Relaxed structures from a DFT study of the etch step (*O)2SiF2 + HCl(g) → (*O)SiClF2 + *OH (HCl breaking the Si-O back bond; once the site has reacted with 1 HF) on α-cristobalite SiO2(101) with 4.9 single silanols per nm²

They can include metastable forms and reference structures, such as a clean host or a free molecule. Learned potentials proposed many of the starting structures, and made any amorphous part.

A slab (ClF2H17O63Si32), relaxed in r2SCAN+rVV10 with the first 40 atoms held:
115
Lattice="12.8567 0 0 -2.0524 12.6918 0 0 0 22.5" pbc="T T F"
H 7.08 2.814 6
H 3.353 5.987 6
H -0.375 9.16 6
H 8.755 12.333 6
H 1.73 0.184 6.474
H 10.859 3.357 6.474
H 7.132 6.53 6.474
H 3.405 9.703 6.474
O 5.86 1.102 7.332
O 2.133 4.275 7.332
O 11.262 7.448 7.332
O 7.535 10.621 7.332
Si 6.589 2.542 7.355
Si 2.862 5.715 7.355
Si -0.866 8.888 7.355
Si 8.264 12.061 7.355
Si 2.254 0.295 7.843
O 9.267 0.518 7.774
Si 11.383 3.467 7.843
O 5.539 3.691 7.774
Si 7.656 6.64 7.843
O 1.812 6.864 7.774
Si 3.929 9.813 7.843
O 10.941 10.037 7.774
O 0 2.816 7.898
O 9.129 5.989 7.898
O 5.402 9.162 7.898
O 1.675 12.335 7.898
Si 5.232 0.017 8.345
O 2.383 1.84 8.29
Si 1.505 3.19 8.345
O 11.512 5.013 8.29
Si 10.634 6.363 8.345
O 7.785 8.186 8.29
Si 6.907 9.536 8.345
O 4.058 11.358 8.29
O 7.806 2.577 8.414
O 4.078 5.75 8.414
O 0.351 8.923 8.414
O 9.481 12.096 8.414
Si 9.107 1.72 8.848
Si 10.779 11.236 8.848
O 10.408 2.673 8.867
Si 5.374 4.892 8.851
O 6.679 5.843 8.862
Si 1.652 8.067 8.852
O 2.951 9.027 8.86
O -0.774 12.192 8.863
O 5.301 0.62 9.847
O 1.489 3.854 9.815
O 10.655 7.005 9.825
O 6.956 10.155 9.826
O 8.916 1.123 10.346
O 5.156 4.297 10.335
O 10.572 10.653 10.336
O 1.472 7.508 10.351
H 5.268 11.857 10.767
Si 4.579 0.496 11.286
O 0.039 2.257 11.291
Si 0.83 3.675 11.274
O 9.066 5.506 11.274
Si 9.969 6.852 11.275
Si 6.256 9.965 11.274
O 1.748 11.778 11.341
O 5.516 8.532 11.355
O 5.176 11.169 11.436
O 3.529 1.709 11.491
O -0.177 4.884 11.615
O 9.018 8.121 11.57
Si 9.408 1.458 11.859
Si 5.654 4.504 11.863
Si 1.955 7.738 11.882
Si 11.076 10.899 11.854
O 7.124 3.854 12.045
O 9.573 3.047 12.091
O 3.413 7.098 12.115
O -0.313 10.269 12.064
O 10.849 0.799 12.165
O 5.787 6.066 12.226
O -1.652 12.483 12.155
Si 8.64 4.351 12.317
O 2.072 9.307 12.255
O 5.685 0.654 12.447
Si 12.41 1.142 12.354
O 2.015 3.688 12.371
O 11.112 6.806 12.416
Si 4.96 7.444 12.426
O 7.416 10.063 12.397
Si 1.221 10.666 12.389
Si 3.309 2.783 12.695
Si 8.741 9.204 12.746
O 4.613 3.727 12.83
Si -0.383 6.001 12.787
O 0.872 7.014 12.829
O 8.332 0.822 12.868
O 10.019 10.197 12.855
Si 6.889 0.542 13.493
O 8.865 4.967 13.803
O -0.212 1.708 13.878
O 5.1 7.999 13.936
O 1.394 11.353 13.858
O 2.901 2.01 14.071
O 8.404 8.458 14.149
H 0.706 1.867 14.155
F 4.819 11.853 14.235
H 3.373 1.206 14.313
O -0.466 5.353 14.259
H 5.982 8.21 14.262
H 8.881 7.651 14.364
H 9.062 4.331 14.504
H 11.626 4.836 14.532
F 6.62 1.63 14.602
H 1.545 10.779 14.611
H 11.491 2.333 14.841
Cl 10.551 2.849 15.637

A slab (ClF2H17O63Si32), relaxed in r2SCAN+rVV10 with the first 40 atoms held:
115
Lattice="12.8567 0 0 -2.0524 12.6918 0 0 0 22.5" pbc="T T F"
H 7.08 2.814 6
H 3.353 5.987 6
H -0.375 9.16 6
H 8.755 12.333 6
H 1.73 0.184 6.474
H 10.859 3.357 6.474
H 7.132 6.53 6.474
H 3.405 9.703 6.474
O 5.86 1.102 7.332
O 2.133 4.275 7.332
O 11.262 7.448 7.332
O 7.535 10.621 7.332
Si 6.589 2.542 7.355
Si 2.862 5.715 7.355
Si -0.866 8.888 7.355
Si 8.264 12.061 7.355
Si 2.254 0.295 7.843
O 9.267 0.518 7.774
Si 11.383 3.467 7.843
O 5.539 3.691 7.774
Si 7.656 6.64 7.843
O 1.812 6.864 7.774
Si 3.929 9.813 7.843
O 10.941 10.037 7.774
O 0 2.816 7.898
O 9.129 5.989 7.898
O 5.402 9.162 7.898
O 1.675 12.335 7.898
Si 5.232 0.017 8.345
O 2.383 1.84 8.29
Si 1.505 3.19 8.345
O 11.512 5.013 8.29
Si 10.634 6.363 8.345
O 7.785 8.186 8.29
Si 6.907 9.536 8.345
O 4.058 11.358 8.29
O 7.806 2.577 8.414
O 4.078 5.75 8.414
O 0.351 8.923 8.414
O 9.481 12.096 8.414
Si 9.106 1.72 8.849
Si 1.652 8.067 8.849
O 10.408 2.672 8.866
Si 5.375 4.892 8.851
O 6.679 5.844 8.862
O 2.951 9.026 8.861
Si 10.78 11.236 8.851
O -0.774 12.193 8.862
O 5.29 0.63 9.844
O 1.496 3.844 9.819
O 10.651 7.005 9.825
O 6.955 10.156 9.826
O 8.908 1.124 10.346
O 5.158 4.299 10.334
O 1.472 7.501 10.346
O 10.589 10.654 10.342
H 5.288 11.882 10.794
Si 4.557 0.501 11.277
O 0.013 2.268 11.295
Si 0.818 3.675 11.27
O 9.053 5.504 11.267
Si 9.953 6.849 11.27
O 5.501 8.538 11.347
Si 6.25 9.968 11.27
O 1.731 11.78 11.322
O 5.166 11.169 11.431
O 3.506 1.714 11.491
O -0.169 4.907 11.587
O 9.009 8.123 11.564
Si 9.393 1.464 11.862
Si 5.652 4.51 11.863
Si 1.957 7.743 11.872
Si 11.069 10.914 11.868
O 9.562 3.05 12.09
O 7.119 3.863 12.059
O 3.409 7.098 12.125
O -0.317 10.303 12.113
O 10.829 0.799 12.167
O 5.783 6.073 12.224
O 2.08 9.316 12.223
O -1.67 12.499 12.16
Si 8.638 4.358 12.333
O 5.657 0.66 12.446
Si 12.387 1.156 12.367
O 1.992 3.691 12.386
O 11.102 6.809 12.408
Si 4.958 7.45 12.423
O 7.405 10.06 12.398
Si 1.229 10.672 12.393
Si 3.297 2.79 12.693
Si 8.733 9.202 12.745
O 4.597 3.74 12.822
Si -0.392 6.014 12.759
O 0.872 7.024 12.827
O 8.305 0.821 12.856
O 10.006 10.201 12.853
Si 6.864 0.565 13.489
O 8.854 4.979 13.812
O -0.243 1.724 13.884
O 5.103 8.011 13.931
O 1.431 11.302 13.883
O 2.905 2.031 14.082
O 8.396 8.448 14.143
H 0.675 1.83 14.176
O -0.611 5.323 14.206
F 4.766 11.877 14.243
H 3.398 1.248 14.346
H 8.858 7.628 14.346
H 5.99 8.211 14.253
H 2.112 10.902 14.43
H 9.281 4.408 14.467
F 6.593 1.657 14.592
H 0.16 5.182 14.758
H 11.253 2.283 14.881
Cl 10.167 2.531 15.572

A slab (ClF2H17O63Si32), relaxed in r2SCAN+rVV10 with the first 40 atoms held:
115
Lattice="12.8567 0 0 -2.0524 12.6918 0 0 0 22.5" pbc="T T F"
H 7.08 2.814 6
H 3.353 5.987 6
H -0.375 9.16 6
H 8.755 12.333 6
H 1.73 0.184 6.474
H 10.859 3.357 6.474
H 7.132 6.53 6.474
H 3.405 9.703 6.474
O 5.86 1.102 7.332
O 2.133 4.275 7.332
O 11.262 7.448 7.332
O 7.535 10.621 7.332
Si 6.589 2.542 7.355
Si 2.862 5.715 7.355
Si -0.866 8.888 7.355
Si 8.264 12.061 7.355
Si 2.254 0.295 7.843
O 9.267 0.518 7.774
Si 11.383 3.467 7.843
O 5.539 3.691 7.774
Si 7.656 6.64 7.843
O 1.812 6.864 7.774
Si 3.929 9.813 7.843
O 10.941 10.037 7.774
O 0 2.816 7.898
O 9.129 5.989 7.898
O 5.402 9.162 7.898
O 1.675 12.335 7.898
Si 5.232 0.017 8.345
O 2.383 1.84 8.29
Si 1.505 3.19 8.345
O 11.512 5.013 8.29
Si 10.634 6.363 8.345
O 7.785 8.186 8.29
Si 6.907 9.536 8.345
O 4.058 11.358 8.29
O 7.806 2.577 8.414
O 4.078 5.75 8.414
O 0.351 8.923 8.414
O 9.481 12.096 8.414
Si 9.108 1.72 8.848
O 10.407 2.675 8.865
Si 5.377 4.892 8.851
O 6.678 5.847 8.861
Si 1.649 8.065 8.856
O 2.951 9.023 8.861
Si 10.778 11.237 8.851
O -0.772 12.189 8.863
O 1.516 3.853 9.813
O 10.646 7.03 9.813
O 6.949 10.145 9.83
O 5.285 0.612 9.853
O 8.921 1.121 10.345
O 5.185 4.296 10.338
O 10.56 10.672 10.345
O 1.452 7.514 10.361
H 5.352 11.943 10.769
O 0.031 2.228 11.232
Si 0.819 3.642 11.247
O 9.05 5.507 11.221
Si 9.931 6.865 11.246
Si 4.563 0.49 11.294
Si 6.219 9.991 11.266
O 5.42 8.59 11.36
O 5.175 11.231 11.395
O 1.738 11.767 11.367
O 3.516 1.709 11.496
O -0.198 4.857 11.553
O 8.973 8.123 11.554
Si 9.408 1.484 11.859
Si 5.639 4.545 11.875
Si 1.898 7.72 11.907
Si 11.037 10.918 11.873
O 9.552 3.076 12.052
O 7.109 3.928 12.142
O -0.354 10.283 12.089
O 10.843 0.837 12.184
O 5.746 6.116 12.2
O 3.361 7.1 12.159
O -1.687 12.492 12.206
Si 8.647 4.388 12.322
O 1.997 9.284 12.307
Si 12.407 1.18 12.379
O 1.974 3.67 12.38
O 11.081 6.817 12.384
Si 4.906 7.481 12.433
O 7.37 10.062 12.399
Si 1.18 10.668 12.415
O 5.657 0.666 12.468
Si 3.295 2.79 12.693
Si -0.452 5.951 12.725
Si 8.697 9.201 12.738
O 8.309 0.845 12.843
O 4.577 3.767 12.817
O 0.818 6.948 12.835
O 9.973 10.194 12.851
Si 6.886 0.522 13.48
O -0.162 1.838 13.84
O 8.89 4.988 13.813
O 5.073 8.021 13.944
O 1.365 11.364 13.879
H 0.761 1.805 14.134
O 2.93 2.026 14.085
O -0.805 5.205 14.127
O 8.36 8.44 14.134
H 9.778 4.871 14.181
H 5.958 8.254 14.248
F 4.834 11.816 14.19
H 3.41 1.224 14.314
H -0.41 4.344 14.305
H 8.772 7.588 14.305
F 6.636 1.575 14.636
H 1.445 10.79 14.643
Cl 9.907 2.281 15.522
H 8.652 2.548 15.551

A slab (ClF2H17O63Si32), relaxed in r2SCAN+rVV10 with the first 40 atoms held:
115
Lattice="12.8567 0 0 -2.0524 12.6918 0 0 0 22.5" pbc="T T F"
H 7.08 2.814 6
H 3.353 5.987 6
H -0.375 9.16 6
H 8.755 12.333 6
H 1.73 0.184 6.474
H 10.859 3.357 6.474
H 7.132 6.53 6.474
H 3.405 9.703 6.474
O 5.86 1.102 7.332
O 2.133 4.275 7.332
O 11.262 7.448 7.332
O 7.535 10.621 7.332
Si 6.589 2.542 7.355
Si 2.862 5.715 7.355
Si -0.866 8.888 7.355
Si 8.264 12.061 7.355
Si 2.254 0.295 7.843
O 9.267 0.518 7.774
Si 11.383 3.467 7.843
O 5.539 3.691 7.774
Si 7.656 6.64 7.843
O 1.812 6.864 7.774
Si 3.929 9.813 7.843
O 10.941 10.037 7.774
O 0 2.816 7.898
O 9.129 5.989 7.898
O 5.402 9.162 7.898
O 1.675 12.335 7.898
Si 5.232 0.017 8.345
O 2.383 1.84 8.29
Si 1.505 3.19 8.345
O 11.512 5.013 8.29
Si 10.634 6.363 8.345
O 7.785 8.186 8.29
Si 6.907 9.536 8.345
O 4.058 11.358 8.29
O 7.806 2.577 8.414
O 4.078 5.75 8.414
O 0.351 8.923 8.414
O 9.481 12.096 8.414
Si 9.105 1.719 8.848
Si 5.379 4.894 8.847
O 10.407 2.67 8.866
O 6.678 5.851 8.858
Si 1.65 8.063 8.853
O 2.951 9.021 8.86
Si 10.777 11.236 8.852
O -0.779 12.193 8.859
O 1.531 3.854 9.814
O 10.663 7.058 9.8
O 6.962 10.154 9.828
O 5.244 0.614 9.854
O 5.217 4.297 10.335
O 1.467 7.47 10.342
O 10.546 10.674 10.347
O 8.912 1.124 10.358
H 5.561 12.091 10.86
O 9.057 5.579 11.214
Si 9.955 6.921 11.236
O 1.521 11.766 11.183
Si 4.478 0.421 11.275
O 0.054 2.259 11.255
Si 0.86 3.662 11.264
O 5.348 8.679 11.341
Si 6.219 10.029 11.255
O 5.247 11.334 11.376
O 9.007 8.184 11.549
O 3.583 1.73 11.594
O -0.142 4.891 11.576
Si 9.453 1.554 11.836
Si 5.691 4.604 11.854
Si 1.913 7.756 11.877
Si 11.014 10.923 11.878
O 9.622 3.148 11.958
O 7.159 3.998 12.15
O 5.784 6.191 12.114
O 2.008 9.341 12.148
O -0.42 10.215 12.128
O 10.867 0.865 12.159
O 3.369 7.138 12.182
O -1.665 12.499 12.179
Si 8.701 4.438 12.302
Si 1.113 10.676 12.326
H 4.155 12.293 12.347
Si 12.437 1.187 12.376
O 2.014 3.668 12.397
O 11.103 6.851 12.372
Si 4.916 7.526 12.41
O 7.345 10.064 12.409
O 5.52 0.275 12.516
Si 3.371 2.857 12.744
Si -0.419 6.006 12.722
Si 8.688 9.232 12.746
O 4.63 3.866 12.822
O 0.836 7.014 12.836
O 8.348 1.019 12.891
O 9.922 10.266 12.873
O 8.999 4.962 13.809
O 1.282 11.309 13.806
O -0.168 1.81 13.856
O 5.146 8.045 13.922
H 2.113 11.767 13.97
H 9.925 4.959 14.096
O -0.798 5.274 14.129
O 8.34 8.453 14.129
H 0.709 1.685 14.239
O 3.084 2.19 14.198
H 6.055 8.189 14.214
Si 7.876 0.964 14.416
H -0.308 4.485 14.379
H 8.841 7.667 14.364
H 3.842 1.893 14.708
F 6.653 1.917 14.675
Cl 5.323 11.781 14.955
F 9.042 1.468 15.342

A slab (ClF2H17O63Si32), relaxed in r2SCAN+rVV10 with the first 40 atoms held:
115
Lattice="12.8567 0 0 -2.0524 12.6918 0 0 0 22.5" pbc="T T F"
H 7.08 2.814 6
H 3.353 5.987 6
H -0.375 9.16 6
H 8.755 12.333 6
H 1.73 0.184 6.474
H 10.859 3.357 6.474
H 7.132 6.53 6.474
H 3.405 9.703 6.474
O 5.86 1.102 7.332
O 2.133 4.275 7.332
O 11.262 7.448 7.332
O 7.535 10.621 7.332
Si 6.589 2.542 7.355
Si 2.862 5.715 7.355
Si -0.866 8.888 7.355
Si 8.264 12.061 7.355
Si 2.254 0.295 7.843
O 9.267 0.518 7.774
Si 11.383 3.467 7.843
O 5.539 3.691 7.774
Si 7.656 6.64 7.843
O 1.812 6.864 7.774
Si 3.929 9.813 7.843
O 10.941 10.037 7.774
O 0 2.816 7.898
O 9.129 5.989 7.898
O 5.402 9.162 7.898
O 1.675 12.335 7.898
Si 5.232 0.017 8.345
O 2.383 1.84 8.29
Si 1.505 3.19 8.345
O 11.512 5.013 8.29
Si 10.634 6.363 8.345
O 7.785 8.186 8.29
Si 6.907 9.536 8.345
O 4.058 11.358 8.29
O 7.806 2.577 8.414
O 4.078 5.75 8.414
O 0.351 8.923 8.414
O 9.481 12.096 8.414
Si 10.776 11.237 8.849
Si 9.105 1.719 8.85
O 10.407 2.672 8.867
Si 5.378 4.892 8.852
O 6.678 5.85 8.859
Si 1.65 8.064 8.854
O 2.952 9.021 8.862
O -0.776 12.19 8.862
O 1.542 3.871 9.805
O 10.666 7.051 9.803
O 6.946 10.155 9.829
O 5.253 0.602 9.852
O 5.209 4.301 10.343
O 10.532 10.674 10.341
O 8.925 1.13 10.362
O 1.459 7.495 10.354
H 5.468 12.041 10.935
O 0.132 2.219 11.229
O 9.079 5.534 11.203
Si 9.96 6.888 11.237
Si 4.511 0.442 11.286
Si 0.882 3.652 11.255
O 5.401 8.614 11.348
Si 6.221 10 11.265
O 1.596 11.755 11.27
O 5.194 11.255 11.426
O 3.555 1.726 11.525
O -0.16 4.846 11.572
O 9 8.141 11.556
Si 9.49 1.525 11.838
Si 5.685 4.558 11.872
Si 1.913 7.724 11.893
Si 11.029 10.896 11.864
O 9.632 3.118 12.014
O 10.923 0.857 12.121
O 7.164 3.96 12.134
O -0.395 10.186 12.059
O 5.778 6.138 12.18
O 3.375 7.108 12.161
O -1.63 12.464 12.198
Si 8.7 4.411 12.306
O 2.007 9.297 12.256
Si 12.489 1.168 12.361
O 2.036 3.698 12.388
O 11.11 6.824 12.373
Si 4.921 7.488 12.422
O 7.37 10.057 12.4
Si 1.127 10.648 12.353
O 5.568 0.452 12.511
H 4.116 12.381 12.512
Si 3.354 2.812 12.715
Si -0.423 5.959 12.722
Si 8.699 9.205 12.744
O 4.635 3.789 12.831
O 0.843 6.957 12.839
O 8.431 0.927 12.905
O 9.955 10.219 12.866
O -0.117 1.815 13.832
O 8.975 4.982 13.803
O 1.293 11.343 13.815
O 5.106 8.036 13.932
O 2.995 2.061 14.114
H 9.896 4.967 14.103
O -0.801 5.226 14.128
O 8.355 8.434 14.132
H 0.795 1.778 14.156
H 6.005 8.204 14.238
H -0.361 4.396 14.339
H 8.775 7.586 14.308
H 3.545 1.308 14.357
Si 8.048 0.875 14.456
H 1.338 10.769 14.581
F 6.943 1.931 14.802
Cl 5.35 11.73 14.967
F 9.311 1.235 15.32

A slab (ClF2H17O63Si32), relaxed in r2SCAN+rVV10 with the first 40 atoms held:
115
Lattice="12.8567 0 0 -2.0524 12.6918 0 0 0 22.5" pbc="T T F"
H 7.08 2.814 6
H 3.353 5.987 6
H -0.375 9.16 6
H 8.755 12.333 6
H 1.73 0.184 6.474
H 10.859 3.357 6.474
H 7.132 6.53 6.474
H 3.405 9.703 6.474
O 5.86 1.102 7.332
O 2.133 4.275 7.332
O 11.262 7.448 7.332
O 7.535 10.621 7.332
Si 6.589 2.542 7.355
Si 2.862 5.715 7.355
Si -0.866 8.888 7.355
Si 8.264 12.061 7.355
Si 2.254 0.295 7.843
O 9.267 0.518 7.774
Si 11.383 3.467 7.843
O 5.539 3.691 7.774
Si 7.656 6.64 7.843
O 1.812 6.864 7.774
Si 3.929 9.813 7.843
O 10.941 10.037 7.774
O 0 2.816 7.898
O 9.129 5.989 7.898
O 5.402 9.162 7.898
O 1.675 12.335 7.898
Si 5.232 0.017 8.345
O 2.383 1.84 8.29
Si 1.505 3.19 8.345
O 11.512 5.013 8.29
Si 10.634 6.363 8.345
O 7.785 8.186 8.29
Si 6.907 9.536 8.345
O 4.058 11.358 8.29
O 7.806 2.577 8.414
O 4.078 5.75 8.414
O 0.351 8.923 8.414
O 9.481 12.096 8.414
Si 10.777 11.237 8.849
Si 9.102 1.718 8.851
O 10.408 2.669 8.869
Si 5.378 4.892 8.853
O 6.678 5.849 8.86
Si 1.65 8.064 8.854
O 2.952 9.022 8.862
O -0.775 12.19 8.863
O 1.553 3.889 9.797
O 10.653 7.042 9.808
O 6.945 10.157 9.827
O 5.267 0.601 9.852
O 5.209 4.298 10.343
O 10.541 10.669 10.339
O 8.898 1.128 10.361
O 1.458 7.496 10.353
H 5.407 11.998 10.9
O 0.211 2.19 11.203
Si 0.908 3.649 11.249
O 9.125 5.468 11.216
Si 9.963 6.851 11.249
Si 4.531 0.456 11.29
Si 6.227 9.989 11.265
O 1.657 11.746 11.299
O 5.435 8.588 11.355
O 5.179 11.224 11.432
O 3.536 1.719 11.499
O -0.162 4.814 11.578
O 8.982 8.086 11.587
Si 9.519 1.46 11.827
Si 5.692 4.539 11.873
Si 1.926 7.708 11.891
Si 11.057 10.872 11.859
O 10.985 0.832 11.994
O -0.36 10.17 12.037
O 9.61 3.043 12.089
O 7.168 3.936 12.13
O 3.39 7.086 12.138
O 5.789 6.115 12.196
O -1.587 12.436 12.21
Si 12.532 1.145 12.319
Si 8.705 4.366 12.33
O 2.029 9.277 12.272
O 2.057 3.713 12.385
O 11.128 6.81 12.372
Si 4.932 7.467 12.422
O 7.391 10.063 12.388
Si 1.157 10.633 12.36
O 5.575 0.567 12.52
H 4.155 12.535 12.619
Si 3.357 2.797 12.702
Si -0.412 5.939 12.722
Si 8.707 9.191 12.747
O 4.647 3.761 12.83
O 0.86 6.931 12.833
O 8.579 0.733 12.936
O 9.987 10.176 12.851
O -0.143 1.808 13.794
O 8.963 4.972 13.815
O 1.303 11.329 13.826
O 5.091 8.016 13.934
O 2.988 2.031 14.092
H 9.879 4.953 14.13
O -0.784 5.211 14.133
H 0.753 1.764 14.156
H 5.982 8.215 14.247
O 8.346 8.454 14.151
H 3.502 1.241 14.297
H -0.361 4.368 14.326
H 8.748 7.6 14.335
Si 8.738 0.142 14.418
H 1.241 10.761 14.597
F 8.087 12.15 14.608
Cl 5.242 11.494 14.826
F 8.653 1.313 15.46

A slab (ClF2H17O63Si32), relaxed in r2SCAN+rVV10 with the first 40 atoms held:
115
Lattice="12.8567 0 0 -2.0524 12.6918 0 0 0 22.5" pbc="T T F"
H 7.08 2.814 6
H 3.353 5.987 6
H -0.375 9.16 6
H 8.755 12.333 6
H 1.73 0.184 6.474
H 10.859 3.357 6.474
H 7.132 6.53 6.474
H 3.405 9.703 6.474
O 5.86 1.102 7.332
O 2.133 4.275 7.332
O 11.262 7.448 7.332
O 7.535 10.621 7.332
Si 6.589 2.542 7.355
Si 2.862 5.715 7.355
Si -0.866 8.888 7.355
Si 8.264 12.061 7.355
Si 2.254 0.294 7.843
O 9.266 0.518 7.774
Si 11.383 3.467 7.843
O 5.539 3.691 7.774
Si 7.656 6.64 7.843
O 1.812 6.864 7.774
Si 3.929 9.813 7.843
O 10.942 10.037 7.774
O 0 2.816 7.898
O 9.129 5.989 7.898
O 5.402 9.162 7.898
O 1.675 12.335 7.898
Si 5.232 0.017 8.345
O 2.383 1.84 8.29
Si 1.505 3.19 8.345
O 11.512 5.013 8.29
Si 10.634 6.363 8.345
O 7.785 8.186 8.29
Si 6.907 9.536 8.345
O 4.058 11.358 8.29
O 7.806 2.577 8.414
O 4.078 5.75 8.414
O 0.351 8.923 8.414
O 9.48 12.096 8.414
Si 9.106 1.719 8.85
Si 10.776 11.237 8.849
O 10.408 2.672 8.868
Si 5.378 4.892 8.853
O 6.678 5.849 8.86
Si 1.65 8.065 8.854
O 2.952 9.021 8.863
O -0.776 12.19 8.862
O 1.545 3.874 9.805
O 10.659 7.048 9.805
O 6.942 10.156 9.83
O 5.259 0.598 9.854
O 5.209 4.299 10.344
O 10.533 10.672 10.339
O 8.923 1.131 10.359
O 1.456 7.495 10.353
H 5.427 12.022 10.956
O 0.155 2.209 11.227
O 9.098 5.504 11.207
Si 9.959 6.872 11.241
Si 4.508 0.438 11.282
Si 0.891 3.649 11.256
O 5.419 8.591 11.346
Si 6.218 9.989 11.266
O 1.601 11.747 11.264
O 5.171 11.224 11.437
O 3.546 1.721 11.507
O -0.157 4.837 11.578
O 8.99 8.118 11.567
Si 9.501 1.498 11.835
Si 5.687 4.546 11.874
Si 1.917 7.719 11.891
Si 11.035 10.886 11.862
O 10.945 0.843 12.089
O 9.623 3.086 12.054
O 7.166 3.95 12.136
O -0.388 10.175 12.051
O 5.776 6.122 12.194
O 3.378 7.097 12.15
O -1.613 12.452 12.201
Si 8.702 4.393 12.319
O 2.016 9.291 12.259
Si 1.132 10.639 12.349
Si 12.504 1.157 12.353
O 2.045 3.699 12.389
O 11.115 6.819 12.372
Si 4.923 7.476 12.423
O 7.372 10.057 12.398
O 5.551 0.468 12.52
H 4.071 12.38 12.578
Si 3.355 2.797 12.708
Si -0.419 5.956 12.723
Si 8.697 9.198 12.744
O 4.642 3.767 12.832
O 0.848 6.952 12.838
O 8.47 0.841 12.893
O 9.96 10.205 12.859
O -0.122 1.805 13.826
O 8.974 4.989 13.807
O 1.294 11.337 13.812
O 5.092 8.029 13.931
O 2.996 2.032 14.1
H 9.895 4.98 14.106
O -0.799 5.228 14.132
O 8.347 8.44 14.139
H 0.786 1.765 14.161
H 5.984 8.226 14.241
H 3.509 1.241 14.303
H 8.762 7.59 14.32
Si 8.153 0.537 14.426
H -0.35 4.404 14.351
F 5.225 11.926 14.51
H 1.438 10.763 14.566
F 9.483 0.257 15.212
Cl 7.178 2.055 15.308
